Relaxed point defects in MoTeS (Pnnm)

Each is one defect in a periodic cell, named by the atoms that it adds and removes. Nearby atoms may have rearranged, and its site needn't be the most stable one. Unless it was free, the lattice is the bulk crystal's, which may come from another functional.

S in place of one Mo atom (Mo23S25Te24, charge -1, atomic moments summing to 2.4 μB), relaxed in r2SCAN+rVV10:
72
Lattice="0 -11.4648 0 0 -5.7324 10.0424 -13.5918 0 0" pbc="T T T"
Te -5.349 -9.899 0.005
S -1.96 -9.89 0.007
Mo -3.398 -7.983 0.004
Te -5.348 -4.159 0.007
S -1.959 -4.155 0.007
Mo -10.189 -3.476 0.017
Mo -3.393 -2.248 0.004
S -11.617 -1.577 0.032
Te -8.267 -1.546 0.033
S -11.612 -7.229 0.082
Te -8.102 -7.093 0.052
Mo -3.4 -10.847 1.678
Te -12.201 -10.251 1.745
S -8.913 -10.164 1.677
S -4.836 -7.022 1.677
Te -1.451 -7.031 1.679
Mo -10.176 -6.261 1.719
Mo -3.4 -5.115 1.676
Te -12.151 -4.406 1.698
S -8.736 -4.385 1.707
S -4.835 -1.29 1.676
Te -1.446 -1.293 1.679
Mo -10.213 -12.129 1.751
Te -5.356 -9.902 3.346
Mo -3.404 -7.981 3.348
Te -8.263 -7.363 3.341
S -11.606 -7.345 3.333
Mo -3.396 -2.246 3.349
S -11.653 -13.078 3.404
Te -8.242 -13.045 3.4
S -1.969 -9.885 3.351
Mo -10.199 -9.28 3.409
Te -5.341 -4.163 3.353
S -1.962 -4.154 3.351
Mo -10.193 -3.491 3.391
S -4.833 -12.753 5.026
Te -1.453 -12.763 5.026
Mo -10.206 -12.099 5.048
Mo -3.402 -10.845 5.023
Te -12.189 -10.218 5.012
S -4.832 -7.021 5.03
Te -1.452 -7.034 5.022
Mo -10.199 -6.375 5.016
Mo -3.395 -5.113 5.027
Te -12.171 -4.476 5.048
S -8.742 -4.476 5.013
S -8.759 -10.212 5.058
Mo -10.203 -15.046 6.673
Mo -3.395 -13.712 6.7
S -11.619 -13.058 6.734
Te -8.24 -13.054 6.726
Te -5.341 -9.897 6.7
S -1.965 -9.889 6.703
Mo -10.205 -9.24 6.696
Mo -3.394 -7.979 6.704
S -11.651 -7.355 6.658
Te -8.246 -7.355 6.665
Te -5.338 -4.162 6.698
S -1.957 -4.153 6.701
S -8.675 -16.072 8.229
Mo -10.202 -6.448 8.326
Te -12.206 -16.033 8.377
S -4.835 -12.756 8.373
Te -1.45 -12.764 8.377
Mo -10.176 -12.003 8.426
Mo -3.401 -10.847 8.378
Te -12.155 -10.163 8.386
S -8.74 -10.128 8.373
S -4.835 -7.02 8.377
Te -1.442 -7.024 8.374
Mo -3.398 -5.113 8.372
S -10.096 -14.452 9.156

S in place of one Mo atom (Mo23S25Te24, charge -3, atomic moments summing to 0.8 μB), loosely relaxed in r2SCAN+rVV10:
72
Lattice="0 -11.4648 0 0 -5.7324 10.0424 -13.5918 0 0" pbc="T T T"
Te -5.354 -9.893 0.006
S -1.961 -9.888 0.011
Mo -3.395 -7.979 0.008
Te -5.358 -4.164 0.007
S -1.954 -4.15 0.009
Mo -10.192 -3.479 0.022
Mo -3.398 -2.248 0.001
S -11.62 -1.583 0.023
Te -8.267 -1.548 0.028
S -11.619 -7.239 0.088
Te -8.125 -7.103 0.073
Mo -10.205 -12.133 1.725
Mo -3.402 -10.839 1.684
Te -12.199 -10.246 1.737
S -8.834 -10.188 1.713
S -4.835 -7.018 1.678
Te -1.438 -7.024 1.684
Mo -10.18 -6.243 1.713
Mo -3.398 -5.113 1.674
Te -12.167 -4.402 1.688
S -8.728 -4.376 1.712
S -4.835 -1.285 1.675
Te -1.439 -1.281 1.676
Te -5.36 -9.888 3.349
Mo -3.399 -7.973 3.345
S -11.593 -7.37 3.326
Te -8.274 -7.357 3.336
S -1.962 -4.147 3.35
Mo -3.395 -2.24 3.347
S -11.654 -13.064 3.388
Te -8.255 -13.041 3.39
S -1.964 -9.877 3.352
Mo -10.178 -9.303 3.411
Te -5.34 -4.16 3.354
Mo -10.205 -3.491 3.374
Te -1.449 -12.755 5.028
S -4.828 -12.747 5.029
Mo -10.204 -12.099 5.049
Mo -3.401 -10.835 5.022
Te -12.163 -10.204 5.02
S -4.822 -7.02 5.036
Te -1.436 -7.023 5.03
Mo -10.199 -6.384 5.016
Mo -3.39 -5.107 5.033
Te -12.177 -4.489 5.022
S -8.761 -4.474 5.007
S -8.744 -10.216 5.072
Mo -10.225 -15.057 6.667
Mo -3.394 -13.712 6.705
S -11.63 -13.065 6.725
Te -8.256 -13.059 6.734
Te -5.342 -9.893 6.706
S -1.964 -9.887 6.707
Mo -10.198 -9.235 6.706
Mo -3.387 -7.973 6.719
S -11.667 -7.358 6.658
Te -8.242 -7.344 6.67
Te -5.341 -4.161 6.699
S -1.948 -4.149 6.706
S -8.679 -16.063 8.231
Te -12.243 -16.055 8.315
Mo -10.197 -6.46 8.325
S -4.837 -12.756 8.376
Te -1.445 -12.76 8.383
Mo -10.186 -12.028 8.436
Mo -3.401 -10.844 8.385
Te -12.151 -10.165 8.385
S -8.75 -10.151 8.382
S -4.839 -7.015 8.379
Te -1.426 -7.01 8.378
Mo -3.397 -5.108 8.369
S -10.129 -14.501 9.156

Te in place of one Mo atom (Mo23S24Te25, charge +2), relaxed in r2SCAN+rVV10:
72
Lattice="0 -11.4648 0 0 -5.7324 10.0424 -13.5918 0 0" pbc="T T T"
Mo -10.201 -3.447 0.038
S -11.613 -1.533 0.029
Te -8.282 -1.528 0.021
S -11.671 -7.048 0.102
Te -8.11 -7.001 0.054
Mo -3.391 -10.859 1.663
S -4.823 -7.034 1.659
Te -1.446 -7.038 1.664
Mo -10.176 -6.176 1.748
Mo -3.391 -5.124 1.662
Te -12.174 -4.348 1.735
S -8.733 -4.321 1.722
S -4.825 -1.303 1.66
Te -1.439 -1.299 1.666
Mo -10.236 -12.136 1.802
Te -12.178 -10.256 1.807
S -8.847 -10.218 1.801
Te -5.344 -9.914 3.334
S -1.962 -9.9 3.335
Mo -3.397 -7.994 3.332
Te -8.261 -7.36 3.337
S -11.598 -7.328 3.326
Te -5.337 -4.175 3.336
S -1.958 -4.168 3.335
Mo -3.389 -2.26 3.332
S -11.66 -13.067 3.447
Te -8.221 -13.038 3.426
Mo -10.183 -3.465 3.413
Mo -10.193 -9.288 3.474
S -4.824 -12.766 5.007
Te -1.444 -12.771 5.007
Mo -3.39 -10.86 5.008
Te -12.228 -10.223 5.041
S -4.828 -7.035 5.005
Te -1.444 -7.046 5.002
Mo -10.21 -6.367 5.01
Mo -3.391 -5.131 5.003
Te -12.197 -4.478 5.035
S -8.745 -4.468 5.017
Mo -10.212 -12.083 5.074
S -8.756 -10.206 5.099
Mo -10.198 -14.974 6.644
S -11.668 -7.365 6.623
Te -8.229 -7.382 6.643
Mo -3.389 -13.719 6.678
Te -8.238 -13.057 6.736
S -11.633 -13.043 6.744
Te -5.334 -9.909 6.681
S -1.961 -9.9 6.687
Mo -10.218 -9.229 6.704
Mo -3.391 -7.991 6.676
Te -5.329 -4.169 6.679
S -1.966 -4.169 6.682
S -8.659 -4.667 8.149
Te -12.262 -16.053 8.224
Mo -10.23 -6.467 8.275
S -4.822 -12.765 8.354
Te -1.444 -12.77 8.357
Mo -10.192 -11.982 8.37
Mo -3.391 -10.856 8.361
Te -12.181 -10.141 8.396
S -8.758 -10.098 8.387
S -4.821 -7.033 8.357
Te -1.443 -7.038 8.351
Mo -3.39 -5.123 8.361
Te -10.115 -14.681 9.597
Te -5.342 -15.639 10.032
S -1.956 -15.633 10.036
Mo -3.391 -13.726 10.026
Te -5.332 -9.893 10.032
S -1.957 -9.899 10.035
Mo -3.384 -7.989 10.031

Te in place of one Mo atom (Mo23S24Te25, charge -2), relaxed in r2SCAN+rVV10:
72
Lattice="0 -11.4648 0 0 -5.7324 10.0424 -13.5918 0 0" pbc="T T T"
S -1.959 -9.876 -0.001
Mo -3.392 -7.967 -0.001
S -11.685 -7.162 0.046
Te -8.193 -7.131 0.03
S -1.961 -4.138 0.001
Mo -10.192 -3.471 0.012
Mo -3.404 -2.236 0
S -11.608 -1.549 0.012
Te -8.27 -1.538 0.016
Mo -3.4 -10.83 1.672
S -4.832 -7.01 1.673
Te -1.442 -7.015 1.674
Mo -10.198 -6.248 1.731
Mo -3.4 -5.102 1.666
Te -12.154 -4.389 1.685
S -8.738 -4.389 1.692
S -4.839 -1.272 1.673
Te -1.449 -1.278 1.667
Mo -10.192 -12.155 1.755
Te -12.177 -10.239 1.786
S -8.73 -10.246 1.84
Te -5.345 -9.878 3.346
S -1.96 -9.87 3.344
Mo -3.393 -7.963 3.345
S -11.615 -7.345 3.341
Te -8.27 -7.331 3.331
Te -5.342 -4.15 3.345
S -1.963 -4.14 3.342
Mo -3.395 -2.23 3.342
S -11.659 -13.056 3.397
Te -8.237 -13.035 3.403
Mo -10.192 -3.468 3.357
Mo -10.194 -9.26 3.468
S -4.832 -12.736 5.02
Te -1.446 -12.749 5.016
Mo -3.395 -10.831 5.016
Te -12.168 -10.207 5.05
S -4.832 -7.005 5.019
Te -1.44 -7.014 5.021
Mo -10.191 -6.383 5.004
Mo -3.396 -5.098 5.018
Te -12.147 -4.473 4.977
S -8.752 -4.473 4.982
Mo -10.204 -12.106 5.054
S -8.74 -10.22 5.086
Mo -10.202 -15.016 6.63
Mo -3.392 -13.692 6.692
S -11.623 -13.076 6.741
Te -5.339 -9.886 6.694
S -1.963 -9.875 6.697
Mo -10.199 -9.254 6.722
Mo -3.396 -7.965 6.691
S -11.647 -7.362 6.652
Te -8.251 -7.374 6.661
Te -5.335 -4.141 6.687
S -1.963 -4.136 6.692
Te -8.287 -13.074 6.757
S -8.556 -4.627 8.097
Te -12.319 -16.067 8.162
Mo -10.191 -6.428 8.3
S -4.832 -12.741 8.369
Te -1.444 -12.75 8.371
Mo -10.209 -12.002 8.374
Mo -3.398 -10.834 8.372
S -8.74 -10.151 8.391
Te -12.165 -10.138 8.391
S -4.836 -7.006 8.365
Te -1.454 -7.019 8.369
Mo -3.399 -5.098 8.363
Te -10.165 -15.03 9.734
Te -5.351 -15.612 10.039
Te -5.352 -9.881 10.041

Te in place of one Mo atom (Mo23S24Te25, charge +1, atomic moments summing to 0.8 μB), relaxed in r2SCAN+rVV10:
72
Lattice="0 -11.4648 0 0 -5.7324 10.0424 -13.5918 0 0" pbc="T T T"
Mo -10.202 -3.448 0.031
S -11.611 -1.535 0.026
Te -8.283 -1.525 0.02
S -11.691 -7.059 0.092
Te -8.127 -7.012 0.051
Mo -3.394 -10.856 1.664
S -4.827 -7.03 1.664
Te -1.449 -7.038 1.668
Mo -10.186 -6.189 1.736
Mo -3.393 -5.122 1.662
Te -12.169 -4.348 1.721
S -8.735 -4.332 1.717
S -4.828 -1.299 1.665
Te -1.443 -1.301 1.666
Mo -10.222 -12.136 1.796
Te -12.168 -10.251 1.807
S -8.833 -10.22 1.794
Te -5.343 -9.911 3.337
S -1.961 -9.896 3.337
Mo -3.398 -7.991 3.337
S -11.596 -7.329 3.327
Te -8.263 -7.344 3.335
Te -5.335 -4.173 3.34
S -1.957 -4.165 3.336
Mo -3.39 -2.257 3.337
S -11.659 -13.062 3.439
Te -8.224 -13.037 3.421
Mo -10.189 -3.466 3.405
Mo -10.192 -9.283 3.467
S -4.826 -12.763 5.013
Te -1.446 -12.771 5.01
Mo -3.392 -10.857 5.009
Te -12.207 -10.217 5.045
S -4.831 -7.03 5.013
Te -1.449 -7.045 5.004
Mo -10.197 -6.368 5.008
Mo -3.391 -5.126 5.007
Te -12.181 -4.473 5.012
S -8.741 -4.465 5.011
Mo -10.204 -12.088 5.07
S -8.748 -10.209 5.094
Mo -10.203 -14.982 6.635
S -11.666 -7.371 6.616
Te -8.232 -7.382 6.646
Mo -3.388 -13.718 6.685
Te -8.247 -13.06 6.743
S -11.634 -13.048 6.739
Te -5.332 -9.908 6.685
S -1.959 -9.899 6.688
Mo -10.214 -9.237 6.705
Mo -3.391 -7.989 6.682
Te -5.328 -4.168 6.683
S -1.961 -4.165 6.686
Te -12.245 -16.055 8.224
S -8.669 -4.662 8.156
Mo -10.226 -6.473 8.27
S -4.824 -12.762 8.36
Te -1.447 -12.771 8.362
Mo -10.197 -11.988 8.372
Mo -3.391 -10.854 8.363
Te -12.177 -10.137 8.391
S -8.757 -10.109 8.386
S -4.826 -7.03 8.361
Te -1.446 -7.038 8.354
Mo -3.392 -5.122 8.36
Te -10.14 -14.702 9.615
Te -5.341 -15.637 10.034
S -1.955 -15.631 10.036
Mo -3.391 -13.723 10.033
Te -5.333 -9.893 10.035
S -1.955 -9.896 10.037
Mo -3.386 -7.987 10.035

Te in place of one Mo atom (Mo23S24Te25, charge -1, atomic moments summing to 0.8 μB), loosely relaxed in r2SCAN+rVV10:
72
Lattice="0 -11.4648 0 0 -5.7324 10.0424 -13.5918 0 0" pbc="T T T"
S -1.96 -9.876 0
Mo -3.394 -7.967 -0.001
Te -8.184 -7.118 0.025
Te -5.349 -4.149 0.001
S -1.963 -4.139 0.002
Mo -10.192 -3.464 0.01
Mo -3.404 -2.235 0
S -11.614 -1.551 0.008
Te -8.262 -1.537 0.007
S -11.669 -7.148 0.052
Mo -10.189 -12.159 1.743
Mo -3.401 -10.832 1.672
S -4.834 -7.01 1.674
Te -1.447 -7.016 1.674
Mo -10.196 -6.218 1.702
Mo -3.4 -5.102 1.669
Te -12.157 -4.364 1.69
S -8.735 -4.367 1.692
S -4.84 -1.273 1.674
Te -1.454 -1.281 1.668
Te -12.161 -10.243 1.793
S -8.75 -10.242 1.845
Te -5.344 -9.882 3.348
S -1.96 -9.872 3.345
Mo -3.396 -7.966 3.345
S -11.598 -7.355 3.32
Te -8.278 -7.347 3.314
Te -5.341 -4.152 3.346
S -1.963 -4.14 3.343
Mo -3.397 -2.232 3.344
S -11.656 -13.053 3.397
Te -8.23 -13.039 3.405
Mo -10.188 -3.467 3.371
Mo -10.19 -9.303 3.473
S -4.833 -12.737 5.021
Te -1.449 -12.749 5.017
Mo -3.395 -10.832 5.016
S -4.834 -7.006 5.019
Te -1.448 -7.019 5.017
Mo -10.193 -6.386 4.998
Mo -3.395 -5.101 5.016
Te -12.148 -4.474 4.978
S -8.748 -4.48 4.985
Mo -10.202 -12.108 5.06
Te -12.172 -10.215 5.077
S -8.748 -10.226 5.108
Mo -10.2 -15.011 6.628
S -11.648 -7.358 6.649
Mo -3.393 -13.692 6.693
S -11.624 -13.077 6.739
Te -5.338 -9.887 6.693
S -1.963 -9.875 6.697
Mo -10.203 -9.246 6.735
Mo -3.398 -7.966 6.691
Te -8.247 -7.372 6.656
Te -5.333 -4.142 6.687
S -1.965 -4.138 6.693
Te -8.273 -13.076 6.752
S -8.568 -4.626 8.099
Te -12.318 -16.067 8.161
Mo -10.193 -6.431 8.303
S -4.832 -12.74 8.369
Te -1.448 -12.75 8.371
Mo -10.198 -12.004 8.365
Mo -3.399 -10.833 8.372
Te -12.171 -10.144 8.401
S -8.738 -10.145 8.391
S -4.838 -7.006 8.366
Te -1.458 -7.021 8.369
Mo -3.4 -5.099 8.365
Te -10.177 -15.011 9.714
Te -5.348 -15.613 10.04

Mo in place of one S atom (Mo25S23Te24, charge +2), relaxed in r2SCAN+rVV10:
72
Lattice="0 -11.4648 0 0 -5.7324 10.0424 -13.5918 0 0" pbc="T T T"
Te -5.319 -9.935 0.008
S -1.943 -9.932 0.012
Mo -3.373 -8.024 0.013
Te -5.299 -4.195 0.008
S -1.927 -4.18 0.012
Mo -3.362 -2.275 0.009
Mo -10.265 -6.433 1.613
Te -12.241 -4.484 1.641
S -8.871 -4.43 1.626
Mo -10.257 -12 1.653
Mo -3.374 -10.883 1.684
S -8.793 -10.118 1.699
Te -12.202 -9.98 1.656
S -4.795 -7.056 1.691
Te -1.42 -7.078 1.672
Mo -3.356 -5.148 1.679
S -4.807 -1.326 1.684
Te -1.422 -1.324 1.683
S -11.681 -12.991 3.314
Te -8.313 -13.017 3.304
Te -5.303 -4.198 3.35
Mo -10.275 -3.476 3.315
Te -5.31 -9.93 3.366
S -1.935 -9.931 3.36
Mo -10.229 -9.177 3.393
Mo -3.359 -8.021 3.361
S -11.651 -7.28 3.38
Te -8.272 -7.294 3.366
S -1.929 -4.186 3.356
Mo -3.362 -2.279 3.355
S -4.796 -12.794 5.039
Te -1.415 -12.799 5.026
Mo -10.231 -12.033 4.99
Mo -3.361 -10.887 5.037
Te -12.209 -10.146 5.015
S -4.8 -7.059 5.031
Te -1.417 -7.067 5.035
Mo -10.241 -6.306 5.03
Mo -3.361 -5.153 5.025
Te -12.207 -4.41 5
S -8.799 -4.421 4.959
S -8.801 -10.142 5.066
Mo -10.219 -14.914 6.628
S -11.64 -13.021 6.629
Te -8.256 -13.03 6.645
Mo -3.347 -13.756 6.706
Te -5.301 -9.931 6.712
S -1.928 -9.919 6.707
Mo -10.282 -9.214 6.719
Mo -3.36 -8.011 6.706
S -11.678 -7.26 6.716
Te -8.326 -7.29 6.722
Te -5.303 -4.193 6.695
S -1.926 -4.203 6.702
S -8.791 -15.856 8.325
Te -12.202 -15.693 8.367
S -4.787 -12.789 8.374
Te -1.41 -12.808 8.409
Mo -10.246 -12.156 8.395
Mo -3.352 -10.88 8.383
Te -12.242 -10.219 8.395
S -8.861 -10.15 8.397
S -4.806 -7.057 8.378
Te -1.42 -7.057 8.379
Mo -10.259 -6.27 8.382
Mo -3.37 -5.15 8.374
Mo -10.167 -14.82 10.032
Mo -11.986 -13.032 9.982
Te -8.186 -12.985 10.031
Mo -10.314 -9.168 10.035
Te -8.338 -7.255 10.037
S -11.705 -7.223 10.04

Mo in place of one S atom (Mo25S23Te24, charge -2), relaxed in r2SCAN+rVV10:
72
Lattice="0 -11.4648 0 0 -5.7324 10.0424 -13.5918 0 0" pbc="T T T"
S -1.942 -9.921 0.002
Mo -10.264 -9.159 0.004
Mo -3.358 -8.003 0.002
Te -8.411 -7.216 0.006
Mo -11.504 -6.603 0.015
S -8.808 -10.138 1.645
Mo -10.245 -12.057 1.665
Mo -3.384 -10.869 1.676
Te -12.176 -10.055 1.679
S -4.806 -7.05 1.667
Te -1.394 -7.057 1.665
Mo -3.362 -5.149 1.67
Te -12.271 -4.451 1.678
S -8.799 -4.415 1.653
S -4.813 -1.319 1.666
Te -1.427 -1.318 1.674
Mo -10.141 -6.374 1.962
S -11.667 -13.057 3.315
Te -8.27 -13.045 3.284
Te -5.334 -9.925 3.345
S -1.942 -9.918 3.349
Mo -3.378 -8.014 3.339
Te -5.322 -4.198 3.339
Mo -10.21 -3.5 3.333
Mo -3.375 -2.274 3.342
Mo -10.199 -9.202 3.389
S -1.945 -4.182 3.355
Te -8.134 -7.383 3.477
S -11.659 -7.33 3.481
S -4.811 -12.783 5.015
Te -1.427 -12.785 5.018
Mo -10.189 -12.106 4.956
Mo -3.382 -10.873 5.018
Te -12.134 -10.196 5.014
S -8.768 -10.188 5.042
S -4.809 -7.053 5.021
Te -1.432 -7.061 5.022
Mo -3.379 -5.142 5.021
Te -12.135 -4.455 5.026
S -8.762 -4.45 5.009
Mo -10.188 -6.364 5.089
S -11.658 -13.063 6.569
Te -8.141 -13.096 6.578
Mo -10.195 -14.932 6.659
Mo -3.377 -13.739 6.691
Te -5.328 -9.926 6.699
S -1.947 -9.914 6.687
Mo -10.221 -9.223 6.707
Mo -3.378 -8.007 6.7
S -11.671 -7.307 6.72
Te -5.329 -4.19 6.691
S -1.944 -4.181 6.695
Te -8.271 -7.302 6.751
Mo -10.134 -12.081 8.087
S -8.809 -15.869 8.401
Te -12.17 -15.778 8.363
S -4.805 -12.787 8.372
Te -1.395 -12.788 8.38
Mo -3.364 -10.882 8.366
Te -12.263 -10.192 8.359
S -8.79 -10.133 8.379
Te -1.429 -7.053 8.367
S -4.814 -7.048 8.377
Mo -10.248 -6.325 8.38
Mo -3.382 -5.139 8.367
Te -5.332 -15.642 10.041
Te -5.309 -9.934 10.04
S -1.924 -9.919 10.04
Mo -10.331 -9.192 10.034
Mo -3.367 -8.012 10.04
Te -8.337 -7.305 10.04
S -11.705 -7.249 10.041

Mo in place of one S atom (Mo25S23Te24, charge -4), relaxed in r2SCAN+rVV10:
72
Lattice="0 -11.4648 0 0 -5.7324 10.0424 -13.5918 0 0" pbc="T T T"
S -1.937 -9.933 0
Te -8.252 -7.271 0.008
Te -8.301 -1.504 0.02
Mo -12.053 -7.341 0.181
Mo -10.263 -12.005 1.646
Te -12.199 -9.925 1.633
Te -1.353 -7.066 1.618
Te -12.228 -4.508 1.582
S -8.883 -4.455 1.63
Mo -3.376 -10.856 1.683
S -8.81 -10.108 1.704
S -4.779 -7.056 1.67
Mo -10.301 -6.486 1.662
Mo -3.341 -5.139 1.657
S -4.791 -1.324 1.669
Te -1.417 -1.309 1.682
S -11.668 -13.008 3.314
Te -8.317 -13.014 3.324
Te -5.32 -4.2 3.337
Mo -10.246 -3.48 3.328
Te -5.345 -9.919 3.353
S -1.924 -9.925 3.357
Mo -10.233 -9.182 3.436
Mo -3.376 -8.027 3.351
Te -8.245 -7.298 3.424
S -1.931 -4.191 3.354
Mo -3.367 -2.284 3.358
S -11.634 -7.275 3.46
S -4.83 -12.794 5.012
Te -1.411 -12.788 5.027
Mo -10.239 -12.037 5.014
Mo -3.379 -10.893 5.008
Te -12.215 -10.156 5.03
S -4.816 -7.061 5.015
Te -1.413 -7.063 5.019
Mo -3.368 -5.156 5.02
Te -12.19 -4.416 5.001
S -8.773 -4.404 4.983
S -8.777 -10.154 5.065
Mo -10.202 -6.304 5.097
Mo -10.225 -14.905 6.625
Mo -3.384 -13.744 6.674
S -11.675 -13.02 6.662
Te -8.252 -13 6.662
Te -5.326 -9.923 6.69
S -1.944 -9.927 6.684
Mo -10.253 -9.198 6.694
Mo -3.37 -8.009 6.685
S -11.674 -7.268 6.736
Te -8.283 -7.29 6.747
Te -5.343 -4.189 6.671
S -1.938 -4.181 6.688
S -8.781 -15.86 8.307
Te -12.194 -15.735 8.345
Mo -10.24 -12.124 8.342
S -4.79 -12.793 8.369
Te -1.367 -12.798 8.416
Mo -3.348 -10.878 8.378
Te -12.2 -10.252 8.402
S -8.861 -10.166 8.386
S -4.801 -7.052 8.366
Te -1.414 -7.041 8.366
Mo -10.255 -6.287 8.398
Mo -3.375 -5.13 8.359
Te -5.349 -15.666 10.034
Mo -10.169 -14.882 9.994
Mo -3.367 -13.773 10.04
Te -5.309 -9.935 10.037
S -1.906 -9.912 10.034
Mo -10.295 -9.096 10.014
Mo -3.362 -8.022 10.031
S -11.742 -7.203 10.04

Mo in place of one S atom (Mo25S23Te24, charge +1, atomic moments summing to 0.9 μB), relaxed in r2SCAN+rVV10:
72
Lattice="0 -11.4648 0 0 -5.7324 10.0424 -13.5918 0 0" pbc="T T T"
Te -5.333 -9.941 0.009
S -1.955 -9.935 0.012
Mo -3.386 -8.029 0.012
Te -5.311 -4.201 0.009
S -1.935 -4.185 0.011
Mo -3.37 -2.28 0.009
Mo -10.248 -11.993 1.642
Mo -10.212 -6.4 1.603
Te -12.209 -4.501 1.619
S -8.832 -4.423 1.636
Mo -3.385 -10.888 1.685
S -8.779 -10.113 1.697
Te -12.199 -9.962 1.655
S -4.804 -7.06 1.692
Te -1.429 -7.083 1.668
Mo -3.366 -5.152 1.679
S -4.816 -1.332 1.685
Te -1.428 -1.327 1.683
S -11.666 -12.989 3.309
Te -8.316 -13.006 3.305
S -11.636 -7.268 3.349
Mo -10.261 -3.476 3.315
Te -5.32 -9.933 3.366
S -1.943 -9.936 3.361
Mo -10.224 -9.167 3.383
Mo -3.366 -8.026 3.361
Te -8.269 -7.279 3.363
Te -5.315 -4.201 3.351
S -1.936 -4.191 3.356
Mo -3.369 -2.284 3.355
S -4.805 -12.798 5.037
Te -1.422 -12.802 5.026
Mo -10.225 -12.027 4.997
Mo -3.371 -10.89 5.037
Te -12.194 -10.135 5.021
S -4.809 -7.063 5.031
Te -1.425 -7.07 5.036
Mo -10.23 -6.301 5.025
Mo -3.371 -5.157 5.025
Te -12.191 -4.404 4.998
S -8.792 -4.412 4.969
S -8.794 -10.136 5.056
Mo -10.218 -14.899 6.636
Mo -3.358 -13.76 6.704
S -11.636 -13.004 6.657
Te -8.26 -13.012 6.65
Te -5.314 -9.934 6.71
S -1.937 -9.924 6.708
Mo -10.268 -9.209 6.714
Mo -3.37 -8.015 6.706
S -11.669 -7.256 6.715
Te -8.323 -7.28 6.721
Te -5.316 -4.198 6.696
S -1.937 -4.207 6.704
S -8.784 -15.847 8.327
Te -12.193 -15.68 8.369
S -4.799 -12.794 8.373
Te -1.426 -12.814 8.406
Mo -10.216 -12.135 8.406
Mo -3.365 -10.884 8.383
Te -12.212 -10.234 8.411
S -8.832 -10.159 8.384
S -4.816 -7.063 8.378
Te -1.428 -7.06 8.379
Mo -10.25 -6.266 8.386
Mo -3.383 -5.156 8.375
Mo -10.158 -14.817 10.038
Mo -12.091 -13.108 10.014
Te -8.186 -12.98 10.028
Mo -10.278 -9.173 10.036
S -11.694 -7.235 10.035
Te -8.325 -7.248 10.034

Mo in place of one S atom (Mo25S23Te24, charge -1, atomic moments summing to 2.6 μB), loosely relaxed in r2SCAN+rVV10:
72
Lattice="0 -11.4648 0 0 -5.7324 10.0424 -13.5918 0 0" pbc="T T T"
Mo -10.187 -9.121 0.01
Te -8.247 -7.255 0.006
Mo -12.234 -7.113 0.006
Mo -10.194 -3.437 0.007
S -11.631 -1.516 0.01
Te -8.267 -1.504 0.008
Te -1.427 -7.103 1.641
Te -12.138 -4.466 1.645
Mo -10.193 -12.009 1.676
Mo -3.406 -10.906 1.666
S -8.755 -10.104 1.68
Te -12.138 -10.01 1.663
S -4.824 -7.085 1.67
Mo -10.144 -6.304 1.691
Mo -3.388 -5.176 1.659
S -8.738 -4.385 1.674
S -4.834 -1.352 1.668
Te -1.447 -1.348 1.667
S -11.619 -12.987 3.343
Te -8.254 -12.978 3.339
Te -5.349 -9.953 3.344
S -1.962 -9.955 3.342
Mo -3.39 -8.046 3.343
Te -5.341 -4.225 3.333
S -1.958 -4.218 3.34
Mo -10.184 -3.444 3.343
Mo -3.39 -2.308 3.338
Mo -10.184 -9.166 3.379
S -11.589 -7.251 3.352
Te -8.214 -7.265 3.372
S -4.829 -12.818 5.013
Te -1.442 -12.821 5.013
Mo -10.173 -12.024 5.025
Mo -3.398 -10.91 5.014
Te -12.127 -10.12 5.038
S -8.741 -10.12 5.047
S -4.83 -7.086 5.016
Te -1.443 -7.092 5.015
Mo -10.17 -6.292 5.032
Mo -3.398 -5.178 5.009
Te -12.123 -4.383 5.021
S -8.738 -4.389 5.01
Mo -10.178 -14.897 6.683
Mo -3.388 -13.775 6.684
S -11.587 -12.984 6.704
Te -8.212 -12.995 6.681
Te -5.342 -9.954 6.689
S -1.96 -9.949 6.689
Mo -10.19 -9.174 6.718
Mo -3.391 -8.039 6.688
S -11.621 -7.249 6.709
Te -8.259 -7.245 6.72
Te -5.347 -4.218 6.68
S -1.963 -4.223 6.687
S -8.757 -15.836 8.379
Te -12.133 -15.743 8.391
S -4.825 -12.817 8.359
Te -1.429 -12.83 8.385
Mo -10.141 -12.03 8.365
Mo -3.391 -10.908 8.363
Te -12.137 -10.202 8.415
S -8.733 -10.113 8.377
S -4.835 -7.085 8.362
Te -1.447 -7.081 8.361
Mo -10.198 -6.278 8.388
Mo -3.407 -5.175 8.359
Te -5.358 -15.691 10.034
S -1.972 -15.688 10.035
Mo -3.399 -13.781 10.033
Te -5.338 -9.956 10.034
S -1.954 -9.943 10.034
Mo -3.392 -8.038 10.034
